Relaxed structures from a DFT study of an O vacancy holding one H in amorphous In-Zn oxide (In:Zn = 2:1)

They can include metastable forms and reference structures, such as a clean host or a free molecule. Learned potentials proposed many of the starting structures, and made any amorphous part.

A periodic cell (HIn48O95Zn24, charge -1), relaxed in HSE06:
168
Lattice="13.0123 0 0 0 13.0123 0 0 0 13.0123" pbc="T T T"
O 3.898 1.426 0.601
In 3.151 12.363 0.584
O 10.751 6.528 0.663
In 9.236 2.788 0.949
O 2.781 7.987 0.913
In 4.233 9.522 0.865
Zn 9.665 10.215 0.863
Zn 5.745 4.88 1
O 7.942 11.137 0.972
O 0.919 5.634 1.058
O 7.217 6.316 1.124
Zn 1.186 9.258 1.311
O 0.941 2.299 1.42
O 5.102 11.566 1.395
O 0.039 12.066 1.371
In 12.188 1.01 1.537
In 7.262 8.534 1.468
Zn 8.532 12.88 1.465
O 11.222 2.919 1.669
O 3.987 5.574 1.702
O 2.589 10.585 1.693
In 0.016 4.076 2.155
O 10.837 9.694 2.269
O 10.415 12.834 2.292
O 5.665 3.339 2.397
In 11.237 7.418 2.435
O 8.287 1.488 2.455
O 8.687 4.105 2.521
O 5.451 8.885 2.521
In 4.676 1.381 2.586
In 2.294 6.796 2.618
O 0.383 7.937 2.564
O 2.839 0.195 2.701
O 8.798 7.855 2.835
Zn 5.964 10.96 3.002
In 11.919 11.452 2.96
H 5.966 0.398 3.186
In 8.012 5.952 3.175
O 11.632 5.384 3.29
Zn 7.284 2.827 3.385
Zn 10.458 3.834 3.432
In 4.44 4.509 3.62
O 12.664 0.601 3.73
O 7.645 10.374 3.687
In 2.641 11.409 3.705
Zn 9.5 0.744 3.847
In 1.608 1.491 3.85
O 0.562 3.291 4.005
In 9.613 9.499 4.047
O 0.746 10.593 3.95
O 2.633 5.402 4.109
O 6.188 5.673 4.105
O 3.706 2.48 4.203
Zn 4.597 8.731 4.298
O 2.683 8.056 4.351
O 11.182 8.046 4.453
O 4.445 10.729 4.49
In 0.451 8.433 4.595
O 10.251 2.377 4.715
O 11.14 11.018 4.824
O 9.061 5.56 4.971
Zn 0.98 4.684 5.168
O 8.599 12.7 5.249
O 7.052 2.652 5.278
Zn 11.952 1.563 5.374
O 1.837 12.953 5.398
In 11.043 6.236 5.544
Zn 7.455 10.945 5.471
O 0.155 6.535 5.634
In 0.09 11.571 5.741
In 3.261 6.507 5.892
O 5.095 7.632 5.91
O 5.485 0.201 5.971
In 4.91 2.295 5.976
O 9.048 9.831 6.03
In 9.014 3.698 6.072
O 4.645 4.622 6.21
In 6.427 5.875 6.159
O 0.467 9.44 6.366
Zn 4.805 11.497 6.378
In 7.424 0.83 6.604
O 10.96 4.428 6.563
In 10.006 11.758 6.559
O 0.238 2.255 6.722
O 1.964 5.034 6.75
O 11.741 12.947 6.72
O 6.543 10.528 7.095
In 1.609 0.722 7.436
O 7.634 4.744 7.393
O 3.26 2.062 7.5
O 8.819 2.206 7.474
Zn 0.86 6.514 7.536
O 7.402 7.438 7.542
O 10.783 7.423 7.452
Zn 12.023 8.965 7.546
O 2.618 7.566 7.618
In 9.106 8.619 7.633
O 3.952 10.273 7.631
Zn 3.206 4.012 7.727
In 5.549 8.75 7.733
O 1.012 11.585 7.666
O 5.949 2.026 7.824
In 1.984 9.629 7.843
In 12.136 3.487 7.907
O 11.004 10.507 8.005
O 8.537 12.537 7.988
Zn 7.274 3.14 8.599
O 0.003 5.177 8.76
O 0.199 8.04 8.817
In 12.211 12.006 8.794
Zn 9.456 1.257 8.994
In 4.529 1.129 9.05
In 7.755 6.019 9.141
O 5.209 7.226 9.109
In 7.366 11.176 9.087
O 3.064 12.646 9.171
O 0.443 0.716 9.253
O 3.078 4.931 9.446
O 8.663 9.493 9.419
In 11.543 6.624 9.463
O 11.047 2.862 9.588
O 9.743 5.622 9.613
O 5.765 12.513 9.581
In 3.204 7.119 9.666
O 5.852 9.733 9.808
O 10.746 0.121 9.897
O 6.57 4.47 9.939
O 2.576 9.294 9.898
In 4.136 10.951 9.899
O 7.986 1.962 10.187
Zn 1.653 12.654 10.438
O 0.231 11.138 10.473
In 1.146 4.747 10.58
In 12.242 1.581 10.708
O 4.255 2.267 10.731
Zn 10.448 4.27 10.817
O 11.425 8.203 10.807
In 0.566 8.859 10.773
In 4.625 4.364 10.87
Zn 6.919 0.535 10.969
O 7.788 7.018 11.018
In 5.969 7.987 11.026
O 1.616 6.822 11.145
In 9.702 9.223 11.142
O 7.957 11.789 11.102
O 0.739 2.83 11.228
O 12.125 5.288 11.236
Zn 7.536 3.462 11.386
O 4.485 6.528 11.56
In 9.78 12.728 11.697
O 4.126 11.087 12.047
O 2.788 4.245 12.122
O 10.573 10.864 12.221
O 1.741 0.143 12.279
O 9.12 4.233 12.322
O 11.733 0.523 12.43
Zn 5.327 1.743 12.351
O 5.936 3.684 12.507
In 12.672 11.488 12.466
In 6.311 11.46 12.623
In 2.137 2.28 12.677
In 8.853 6.377 12.75
O 0.316 9.511 12.696
O 6.026 9.165 12.802
O 8.83 1.083 12.867
Zn 12.422 6.108 12.887
In 2.879 6.16 12.886
O 8.878 8.576 12.975

A periodic cell (HIn48O95Zn24, charge +1), relaxed in r2SCAN:
168
Lattice="13.0123 0 0 0 13.0123 0 0 0 13.0123" pbc="T T T"
O 8.822 1.335 0.055
Zn 5.33 2.07 0.344
O 3.593 1.329 0.421
Zn 5.729 5.508 0.492
O 10.784 6.477 0.622
In 2.841 12.398 0.596
In 9.427 3.147 0.715
In 4.181 9.41 0.816
O 2.764 7.881 0.889
O 0.942 5.539 1.006
Zn 7.638 0.187 1.099
O 7.308 6.473 1.069
Zn 9.607 10.814 1.103
O 7.589 11.159 1.076
Zn 1.186 9.191 1.295
O 0.181 12.139 1.372
In 12.112 0.999 1.533
O 0.909 2.268 1.511
O 4.032 5.449 1.552
In 7.414 8.761 1.581
O 11.234 2.956 1.684
O 2.651 10.539 1.725
O 10.387 12.63 2.13
In 12.995 4.099 2.21
O 10.795 9.718 2.225
O 5.562 2.487 2.34
In 11.171 7.474 2.367
O 8.629 3.895 2.488
O 0.373 7.852 2.498
O 5.445 9.256 2.528
In 2.289 6.648 2.576
O 2.863 0.074 2.742
O 8.904 7.754 2.848
Zn 6.23 11.194 2.804
O 7.885 0.923 2.874
In 11.996 11.386 2.893
In 7.98 5.861 3.035
In 4.395 4.113 3.166
In 4.881 0.599 3.344
Zn 7.219 2.805 3.335
O 11.457 5.353 3.303
H 7.457 0.338 3.522
Zn 10.458 3.695 3.474
O 7.725 10.199 3.597
Zn 9.669 0.449 3.748
O 12.561 0.576 3.687
In 1.567 1.467 3.721
In 2.563 11.301 3.763
O 6.149 5.202 3.883
O 0.672 10.486 3.906
O 0.455 3.242 4.035
O 2.716 5.165 3.986
In 9.698 9.463 4.081
Zn 4.549 8.774 4.228
O 3.694 2.314 4.263
O 2.703 7.898 4.271
O 11.252 8.041 4.434
O 10.153 2.19 4.63
In 0.483 8.335 4.559
O 4.124 10.566 4.833
O 11.096 11.074 4.784
O 8.795 5.58 4.989
O 7.039 2.612 5.243
Zn 1.02 4.568 5.194
O 8.506 12.563 5.17
Zn 11.911 1.552 5.344
O 1.717 12.952 5.338
Zn 7.408 10.764 5.395
In 10.999 6.209 5.452
O 5.376 0.231 5.637
O 0.157 6.435 5.568
O 5.203 7.526 5.705
In 0.023 11.539 5.721
In 3.374 6.349 5.753
In 6.568 5.756 5.942
In 4.898 2.456 6.019
In 8.947 3.619 6.022
O 9.014 9.774 6.032
O 0.497 9.415 6.321
O 10.901 4.352 6.36
O 4.722 4.623 6.395
Zn 4.793 11.521 6.396
In 7.403 0.78 6.5
In 9.938 11.718 6.546
O 0.173 2.314 6.651
O 2.021 5.018 6.722
O 11.672 12.952 6.719
O 6.51 10.537 7.072
In 1.51 0.785 7.331
O 7.609 4.652 7.378
Zn 0.886 6.527 7.429
O 10.811 7.427 7.361
O 3.216 2.075 7.54
O 8.779 2.15 7.455
O 7.363 7.407 7.495
O 2.677 7.596 7.462
In 5.538 8.667 7.517
Zn 12.046 8.962 7.487
O 0.991 11.607 7.635
In 9.115 8.586 7.673
O 5.972 1.844 7.759
In 12.055 3.551 7.837
Zn 3.245 4.045 7.781
In 2.028 9.69 7.768
O 4.045 10.278 7.782
O 10.975 10.468 7.965
O 8.491 12.537 7.961
Zn 7.218 3.068 8.592
O 13.01 5.213 8.668
In 12.126 12.036 8.742
O 0.237 8.031 8.788
In 4.462 1.049 8.983
Zn 9.398 1.225 8.976
In 7.782 5.981 9.063
In 7.369 11.223 9.137
O 0.409 0.752 9.184
O 5.117 7.511 9.214
O 3.063 12.555 9.219
O 9.801 5.65 9.413
In 11.545 6.755 9.432
O 8.584 9.488 9.408
O 10.998 2.896 9.518
O 3.142 4.981 9.457
In 3.102 7.189 9.517
O 5.776 12.531 9.758
O 10.688 0.148 9.923
O 6.582 4.46 9.904
O 2.51 9.348 9.891
In 4.094 10.886 9.977
O 8.003 1.971 10.274
Zn 1.555 12.593 10.324
O 5.937 9.976 10.359
O 0.1 11.148 10.406
In 1.136 4.773 10.474
In 12.198 1.611 10.643
O 4.822 2.165 10.652
Zn 10.48 4.362 10.673
O 11.324 8.409 10.734
In 0.465 8.973 10.735
In 4.679 4.242 10.879
O 7.809 6.996 10.93
Zn 6.484 0.979 10.968
O 12.136 5.415 11.149
O 1.69 6.821 11.095
In 6.011 7.958 11.085
O 0.634 2.909 11.229
In 9.657 9.609 11.193
O 8.187 11.586 11.161
Zn 7.555 3.556 11.382
O 4.777 6.322 11.837
In 9.686 12.961 11.78
O 2.815 4.153 12.016
O 1.456 0.049 12.165
O 9.167 4.456 12.152
In 6.364 11.182 12.238
O 11.645 0.708 12.447
O 4.139 11.087 12.364
O 10.577 11.116 12.407
In 12.679 11.611 12.449
In 8.944 6.652 12.644
In 1.973 2.284 12.676
O 6.057 3.752 12.652
O 0.413 9.635 12.678
O 6.227 0.303 12.777
In 2.854 6.086 12.782
Zn 12.455 6.055 12.87
O 6.021 9.029 12.913
O 8.894 8.773 12.984

A periodic cell (HIn48O95Zn24, charge +1), relaxed in HSE06:
168
Lattice="13.0123 0 0 0 13.0123 0 0 0 13.0123" pbc="T T T"
O 8.858 1.321 0.039
Zn 5.327 2.07 0.346
O 3.584 1.334 0.401
Zn 5.726 5.497 0.488
O 10.781 6.517 0.622
In 2.893 12.397 0.571
In 9.418 3.135 0.71
In 4.194 9.403 0.831
O 2.781 7.871 0.901
O 0.937 5.54 1.028
Zn 7.649 0.191 1.075
O 7.311 6.462 1.077
Zn 9.62 10.845 1.123
O 7.587 11.153 1.077
Zn 1.197 9.183 1.275
O 0.124 12.124 1.381
In 12.097 0.991 1.518
O 0.878 2.267 1.475
O 4.029 5.44 1.558
In 7.418 8.754 1.576
O 11.22 2.949 1.671
O 2.66 10.548 1.706
O 10.374 12.633 2.143
In 12.984 4.083 2.196
O 10.783 9.723 2.249
O 5.549 2.502 2.342
In 11.169 7.478 2.376
O 8.614 3.898 2.465
O 0.375 7.864 2.506
O 5.454 9.246 2.532
In 2.284 6.644 2.578
O 2.848 0.079 2.737
O 8.886 7.752 2.85
Zn 6.243 11.186 2.801
O 7.873 0.927 2.861
In 11.978 11.397 2.918
In 7.977 5.86 3.04
In 4.395 4.117 3.176
In 4.868 0.606 3.339
Zn 7.211 2.806 3.337
O 11.47 5.348 3.291
H 7.425 0.345 3.489
Zn 10.434 3.711 3.455
O 7.734 10.201 3.614
O 12.541 0.602 3.665
In 1.545 1.452 3.708
In 2.553 11.302 3.73
Zn 9.645 0.47 3.752
O 6.153 5.206 3.889
O 0.673 10.501 3.918
O 0.508 3.251 4.003
O 2.74 5.184 3.989
In 9.693 9.457 4.089
Zn 4.536 8.771 4.236
O 3.709 2.308 4.264
O 2.696 7.884 4.274
O 11.241 8.028 4.43
O 10.145 2.215 4.632
In 0.482 8.337 4.56
O 4.078 10.56 4.829
O 11.11 11.061 4.801
O 8.813 5.552 4.966
O 7.034 2.613 5.246
Zn 1.028 4.587 5.173
O 8.522 12.574 5.19
Zn 11.898 1.548 5.345
O 1.675 12.982 5.337
Zn 7.438 10.776 5.416
In 10.995 6.209 5.454
O 5.393 0.217 5.645
O 0.145 6.442 5.564
O 5.197 7.505 5.731
In 0.034 11.525 5.736
In 3.365 6.35 5.762
In 6.536 5.72 5.943
In 4.892 2.433 6.016
In 8.944 3.62 6.027
O 9.038 9.773 6.044
O 0.509 9.406 6.324
O 10.879 4.377 6.387
O 4.71 4.599 6.387
Zn 4.801 11.494 6.381
In 7.399 0.784 6.501
In 9.955 11.722 6.55
O 0.133 2.341 6.664
O 2.022 5.021 6.714
O 11.69 12.947 6.71
O 6.515 10.508 7.079
In 1.467 0.817 7.307
O 7.609 4.668 7.369
Zn 0.88 6.523 7.427
O 10.797 7.439 7.369
O 3.199 2.049 7.544
O 8.761 2.155 7.45
O 7.366 7.413 7.537
O 2.664 7.587 7.474
In 5.547 8.653 7.528
Zn 12.044 8.963 7.487
O 1.01 11.608 7.632
O 5.951 1.839 7.75
In 9.105 8.591 7.682
In 12.039 3.583 7.847
Zn 3.233 4.034 7.776
In 2.038 9.688 7.766
O 4.05 10.253 7.778
O 11.006 10.494 7.952
O 8.491 12.53 7.95
Zn 7.188 3.073 8.583
O 0.001 5.218 8.682
In 12.139 12.045 8.738
O 0.225 8.033 8.8
In 4.454 1.03 8.979
Zn 9.37 1.225 8.979
In 7.801 5.975 9.069
In 7.39 11.227 9.149
O 0.417 0.741 9.177
O 5.089 7.555 9.241
O 3.098 12.524 9.285
O 9.812 5.671 9.435
In 11.554 6.764 9.444
O 8.629 9.519 9.414
O 11.022 2.914 9.531
O 3.143 4.973 9.458
In 3.092 7.185 9.519
O 5.795 12.525 9.723
O 10.693 0.164 9.909
O 6.573 4.48 9.891
O 2.503 9.352 9.881
In 4.123 10.856 9.958
O 7.986 1.989 10.261
Zn 1.554 12.581 10.327
O 5.957 9.979 10.382
O 0.082 11.156 10.409
In 1.146 4.772 10.482
In 12.209 1.611 10.626
O 4.828 2.172 10.615
Zn 10.499 4.379 10.687
O 11.333 8.413 10.736
In 0.459 9.001 10.716
Zn 6.481 0.968 10.949
In 4.673 4.235 10.876
O 7.8 6.983 10.939
O 1.716 6.804 11.1
In 6.014 7.95 11.097
O 0.667 2.888 11.189
O 12.16 5.421 11.161
In 9.673 9.597 11.211
O 8.188 11.61 11.169
Zn 7.55 3.575 11.365
O 4.779 6.314 11.842
In 9.714 12.949 11.765
O 2.813 4.151 12.024
O 1.468 0.014 12.183
O 9.17 4.452 12.164
In 6.378 11.177 12.246
O 11.664 0.703 12.424
O 4.177 11.075 12.392
O 10.58 11.112 12.409
In 12.688 11.603 12.456
O 6.049 3.747 12.633
In 1.962 2.279 12.672
In 8.931 6.647 12.656
O 0.422 9.631 12.659
O 6.229 0.306 12.767
In 2.867 6.078 12.789
Zn 12.455 6.081 12.88
O 6.02 9.013 12.922
O 8.88 8.759 12.972

A periodic cell (HIn48O95Zn24, charge +1), relaxed in r2SCAN:
168
Lattice="13.0123 0 0 0 13.0123 0 0 0 13.0123" pbc="T T T"
O 8.863 8.679 0.025
Zn 5.713 5.402 0.535
O 3.694 1.277 0.624
O 10.806 6.53 0.632
In 2.688 12.325 0.66
In 9.244 2.883 0.91
O 2.755 7.912 0.919
In 4.193 9.411 0.869
Zn 7.6 0.302 0.958
O 0.945 5.564 1.047
O 7.624 11.246 1.04
O 7.242 6.463 1.13
Zn 9.631 10.884 1.175
Zn 1.197 9.215 1.365
O 0.249 12.111 1.358
O 0.932 2.276 1.485
In 12.161 0.997 1.552
O 4.026 5.523 1.595
In 7.407 8.749 1.626
O 11.21 2.911 1.672
O 2.681 10.522 1.823
O 10.435 12.603 2.12
In 12.984 4.079 2.19
O 10.836 9.734 2.241
O 8.255 1.41 2.336
O 5.635 2.819 2.282
In 11.196 7.469 2.4
O 0.39 7.871 2.548
In 4.779 0.916 2.587
O 8.672 4.051 2.566
In 2.297 6.68 2.618
O 5.48 9.318 2.56
O 2.769 0.08 2.742
Zn 6.361 11.353 2.736
O 8.908 7.785 2.883
In 12.048 11.412 2.937
In 7.963 5.917 3.116
In 4.44 4.235 3.237
Zn 7.27 2.758 3.325
O 11.51 5.362 3.318
Zn 10.466 3.719 3.451
Zn 9.427 0.506 3.616
O 7.76 10.269 3.583
O 12.614 0.563 3.697
In 1.596 1.489 3.814
In 2.638 11.355 3.854
O 0.492 3.261 4.028
O 2.73 5.21 4.038
O 6.125 5.38 3.987
O 0.736 10.514 3.953
In 9.728 9.479 4.087
O 3.748 2.308 4.209
O 2.744 7.937 4.312
Zn 4.595 8.807 4.261
O 11.267 8.044 4.464
O 10.15 2.204 4.615
In 0.506 8.353 4.596
O 11.146 11.036 4.813
O 4.235 10.624 4.874
H 5.459 12.835 4.92
O 8.827 5.638 5.063
O 8.502 12.577 5.131
O 7.036 2.565 5.232
Zn 1.017 4.604 5.191
Zn 11.873 1.522 5.341
Zn 7.417 10.752 5.408
O 1.773 12.946 5.394
In 11.018 6.217 5.483
O 0.177 6.454 5.605
In 3.399 6.367 5.795
O 5.22 7.56 5.774
In 0.066 11.523 5.765
O 5.442 0.065 5.863
In 4.921 2.484 5.976
In 8.997 3.641 5.992
In 6.603 5.802 6.018
O 9.021 9.768 6.037
O 10.947 4.362 6.394
O 4.748 4.63 6.434
O 0.509 9.406 6.362
In 7.514 0.808 6.533
In 9.968 11.727 6.511
Zn 4.778 11.361 6.587
O 0.173 2.28 6.655
O 2.036 5.005 6.731
O 11.708 12.93 6.73
O 6.546 10.447 7.114
In 1.543 0.788 7.371
O 8.894 2.152 7.407
O 7.666 4.647 7.39
O 10.82 7.399 7.43
O 3.267 2.06 7.541
Zn 0.916 6.5 7.465
O 2.703 7.576 7.516
Zn 12.062 8.929 7.526
O 7.416 7.404 7.574
In 5.564 8.603 7.605
O 5.98 1.845 7.719
In 9.158 8.621 7.71
O 1.026 11.579 7.684
Zn 3.251 4.026 7.791
In 12.076 3.52 7.863
In 2.001 9.638 7.856
O 4.043 10.179 7.9
O 8.527 12.501 7.935
O 10.98 10.444 7.962
Zn 7.198 3.103 8.539
O 0.029 5.18 8.701
O 0.278 8.021 8.812
In 12.146 12.005 8.753
Zn 9.526 1.36 8.993
In 4.522 1.084 9.058
In 7.845 5.959 9.113
In 7.406 11.165 9.1
O 0.429 0.729 9.196
O 3.112 12.559 9.248
O 5.144 7.459 9.287
O 3.12 4.993 9.463
O 9.834 5.569 9.51
In 11.582 6.667 9.458
O 8.655 9.478 9.497
O 11.029 2.879 9.576
In 3.119 7.183 9.576
O 5.807 12.517 9.65
O 10.734 0.148 9.898
O 6.57 4.475 9.893
O 2.532 9.323 9.97
In 4.104 10.884 10.043
O 7.971 2.051 10.092
Zn 1.582 12.582 10.33
O 5.966 9.962 10.388
O 0.13 11.125 10.436
In 1.156 4.741 10.527
In 12.252 1.586 10.683
O 4.478 2.235 10.741
Zn 7 0.61 10.849
In 4.672 4.339 10.848
Zn 10.473 4.302 10.826
O 11.42 8.291 10.793
In 0.519 8.911 10.795
O 7.861 6.976 10.988
O 1.679 6.818 11.135
In 6.051 7.928 11.144
O 8.074 11.81 11.087
O 0.706 2.857 11.24
O 12.161 5.338 11.2
In 9.726 9.367 11.277
Zn 7.586 3.52 11.368
In 9.801 12.839 11.75
O 4.763 6.343 11.872
O 2.814 4.18 12.072
O 1.538 0.124 12.156
O 9.149 4.338 12.303
In 6.355 11.13 12.258
O 10.556 10.988 12.393
O 4.104 11.067 12.398
O 11.714 0.594 12.459
O 6.022 3.733 12.548
In 12.667 11.555 12.461
O 6.194 0.259 12.618
Zn 5.191 1.952 12.615
O 8.769 1.333 12.666
In 2.063 2.274 12.704
O 0.447 9.624 12.723
In 2.846 6.107 12.839
In 8.901 6.509 12.762
Zn 12.459 6.056 12.894
O 6.031 9.039 12.948

A periodic cell (HIn48O95Zn24, charge +1), relaxed in HSE06:
168
Lattice="13.0123 0 0 0 13.0123 0 0 0 13.0123" pbc="T T T"
Zn 5.707 5.391 0.537
O 3.69 1.29 0.612
O 10.796 6.559 0.637
In 2.762 12.33 0.63
Zn 7.608 0.305 0.933
In 9.243 2.877 0.906
O 2.769 7.907 0.929
In 4.203 9.405 0.88
O 7.619 11.241 1.038
O 0.938 5.565 1.065
O 7.245 6.453 1.135
Zn 9.638 10.91 1.186
Zn 1.207 9.215 1.348
O 0.188 12.098 1.371
In 12.147 0.988 1.54
O 0.896 2.28 1.454
O 4.018 5.521 1.604
In 7.405 8.726 1.609
O 11.2 2.902 1.667
O 2.689 10.54 1.799
O 10.423 12.61 2.135
In 12.972 4.068 2.183
O 8.242 1.421 2.323
O 5.614 2.837 2.303
O 10.819 9.739 2.261
In 11.194 7.472 2.407
O 8.66 4.06 2.543
In 4.765 0.94 2.6
In 2.289 6.68 2.618
O 0.391 7.885 2.555
O 5.491 9.297 2.557
O 2.757 0.094 2.729
Zn 6.371 11.332 2.733
O 8.885 7.785 2.883
In 12.025 11.422 2.959
In 7.962 5.915 3.123
Zn 7.263 2.765 3.323
In 4.438 4.249 3.251
O 11.52 5.359 3.308
Zn 10.444 3.735 3.433
Zn 9.408 0.529 3.616
O 7.764 10.273 3.608
O 12.598 0.587 3.683
In 1.577 1.478 3.805
In 2.622 11.369 3.822
O 0.541 3.271 4.001
O 2.748 5.231 4.041
O 6.133 5.382 3.998
O 0.735 10.529 3.962
In 9.718 9.473 4.091
O 3.756 2.307 4.224
O 2.731 7.924 4.313
Zn 4.576 8.803 4.261
O 11.253 8.031 4.457
O 10.14 2.236 4.624
In 0.501 8.357 4.596
O 11.158 11.021 4.828
O 4.186 10.616 4.858
H 5.493 12.828 4.915
O 8.84 5.615 5.051
O 8.528 12.589 5.147
O 7.032 2.555 5.235
Zn 1.026 4.622 5.174
Zn 11.857 1.519 5.34
Zn 7.454 10.768 5.437
O 1.739 12.971 5.389
In 11.012 6.218 5.485
O 0.165 6.462 5.602
In 3.387 6.37 5.804
O 5.206 7.538 5.796
In 0.075 11.51 5.777
O 5.481 0.027 5.861
In 4.927 2.476 5.972
In 8.997 3.641 6.004
In 6.58 5.774 6.024
O 9.048 9.76 6.051
O 10.926 4.39 6.426
O 4.739 4.612 6.429
O 0.517 9.398 6.365
In 7.521 0.803 6.541
In 9.987 11.727 6.519
Zn 4.79 11.322 6.561
O 0.137 2.308 6.668
O 2.036 5.009 6.726
O 11.729 12.926 6.718
O 6.55 10.402 7.123
In 1.504 0.821 7.343
O 8.881 2.152 7.409
O 7.66 4.649 7.386
O 10.808 7.413 7.438
O 3.25 2.035 7.55
Zn 0.907 6.5 7.462
O 2.686 7.57 7.527
Zn 12.056 8.938 7.53
O 7.409 7.388 7.602
In 5.562 8.582 7.612
O 5.962 1.834 7.707
In 9.136 8.605 7.71
O 1.046 11.582 7.678
Zn 3.239 4.015 7.789
In 12.07 3.558 7.871
In 2.008 9.639 7.852
O 4.044 10.158 7.891
O 8.517 12.469 7.906
O 11.014 10.477 7.959
Zn 7.167 3.098 8.538
O 0.031 5.191 8.718
O 0.265 8.027 8.824
In 12.163 12.018 8.751
In 4.516 1.056 9.049
Zn 9.544 1.429 9.015
In 7.857 5.943 9.12
In 7.423 11.155 9.098
O 0.444 0.723 9.19
O 5.112 7.499 9.313
O 3.147 12.524 9.325
O 3.119 4.987 9.467
O 9.844 5.594 9.528
In 11.59 6.68 9.47
O 8.691 9.484 9.495
O 11.054 2.895 9.585
In 3.103 7.179 9.577
O 5.834 12.509 9.607
O 10.742 0.171 9.881
O 6.559 4.484 9.881
O 2.522 9.326 9.958
In 4.13 10.848 10.029
O 7.969 2.066 10.098
Zn 1.582 12.575 10.341
O 5.983 9.961 10.406
O 0.114 11.138 10.445
In 1.164 4.744 10.539
In 12.269 1.585 10.672
O 4.513 2.241 10.699
Zn 7.008 0.593 10.816
In 4.666 4.336 10.848
Zn 10.491 4.323 10.839
O 11.427 8.297 10.799
In 0.513 8.937 10.781
O 7.837 6.944 10.996
O 1.699 6.808 11.142
O 8.086 11.811 11.08
O 0.731 2.845 11.208
O 12.181 5.346 11.212
In 6.049 7.917 11.155
In 9.741 9.368 11.285
Zn 7.575 3.536 11.364
In 9.819 12.837 11.723
O 4.761 6.332 11.877
O 2.81 4.173 12.08
O 1.55 0.105 12.181
O 9.148 4.337 12.308
In 6.372 11.126 12.257
O 11.73 0.591 12.435
O 10.552 10.995 12.391
O 4.138 11.056 12.415
O 6.009 3.729 12.537
In 12.67 11.553 12.473
O 6.205 0.256 12.591
Zn 5.181 1.937 12.579
O 8.811 1.318 12.671
In 2.043 2.272 12.711
O 0.45 9.624 12.706
In 2.854 6.099 12.845
In 8.891 6.503 12.767
Zn 12.453 6.08 12.906
O 6.027 9.029 12.949
O 8.844 8.663 13.011
